Relaxed structures: InFeB2O6

In InFeB2O6, every In atom was replaced by Sc, Y or Tl. Each began in the structure of InFeB2O6, and the atoms and the lattice relaxed within its symmetry.

ScFeB2O6 (R-3), spin-polarized, not the ground state, relaxed in PBEsol:
{"group": "R-3", "cell": {"a": 4.695, "c": 14.842}, "sites": [["B", "6c", 0, 0, 0.254], ["Fe", "3a", 0, 0, 0], ["O", "18f", 0.0085, 0.2984, 0.7475], ["Sc", "3b", 0, 0, 0.5]]}

ScFeB2O6 (R-3), spin-polarized, not the ground state, relaxed in r2SCAN:
{"group": "R-3", "cell": {"a": 4.697, "c": 14.926}, "sites": [["B", "6c", 0, 0, 0.2539], ["Fe", "3a", 0, 0, 0], ["O", "18f", 0.009, 0.7114, 0.7474], ["Sc", "3b", 0, 0, 0.5]]}

YFeB2O6 (R-3), spin-polarized, not the ground state, relaxed in PBEsol:
{"group": "R-3", "cell": {"a": 4.795, "c": 15.5}, "sites": [["B", "6c", 0, 0, 0.2588], ["Fe", "3a", 0, 0, 0], ["O", "18f", 0.0266, 0.7263, 0.7439], ["Y", "3b", 0, 0, 0.5]]}

YFeB2O6 (R-3), spin-polarized, not the ground state, relaxed in r2SCAN:
{"group": "R-3", "cell": {"a": 4.799, "c": 15.595}, "sites": [["B", "6c", 0, 0, 0.2589], ["Fe", "3a", 0, 0, 0], ["O", "18f", 0.0277, 0.7281, 0.7438], ["Y", "3b", 0, 0, 0.5]]}

TlFeB2O6 (R-3), spin-polarized, not the ground state, relaxed in PBEsol:
{"group": "R-3", "cell": {"a": 4.813, "c": 15.218}, "sites": [["B", "6c", 0, 0, 0.2564], ["Fe", "3a", 0, 0, 0], ["O", "18f", 0.0308, 0.3009, 0.7445], ["Tl", "3b", 0, 0, 0.5]]}

TlFeB2O6 (R-3), spin-polarized, not the ground state, relaxed in r2SCAN:
{"group": "R-3", "cell": {"a": 4.807, "c": 15.283}, "sites": [["B", "6c", 0, 0, 0.2563], ["Fe", "3a", 0, 0, 0], ["O", "18f", 0.0295, 0.7297, 0.7446], ["Tl", "3b", 0, 0, 0.5]]}

TlFeB2O6 (R-3), held on the lattice of InFeB2O6, spin-polarized, relaxed in HSE06:
{"group": "R-3", "cell": {"a": 4.728, "c": 15.045}, "sites": [["B", "6c", 0, 0, 0.2561], ["Fe", "3a", 0, 0, 0], ["O", "18f", 0.0271, 0.7259, 0.745], ["Tl", "3b", 0, 0, 0.5]]}

TlFeB2O6 (R-3), held on the lattice of InFeB2O6, spin-polarized, relaxed in PBEsol:
{"group": "R-3", "cell": {"a": 4.746, "c": 14.93}, "sites": [["B", "6c", 0, 0, 0.2561], ["Fe", "3a", 0, 0, 0], ["O", "18f", 0.0304, 0.6362, 0.4116], ["Tl", "3b", 0, 0, 0.5]]}

TlFeB2O6 (R-3), held on the lattice of InFeB2O6, spin-polarized, relaxed in r2SCAN:
{"group": "R-3", "cell": {"a": 4.739, "c": 15.001}, "sites": [["B", "6c", 0, 0, 0.256], ["Fe", "3a", 0, 0, 0], ["O", "18f", 0.0293, 0.7275, 0.7449], ["Tl", "3b", 0, 0, 0.5]]}
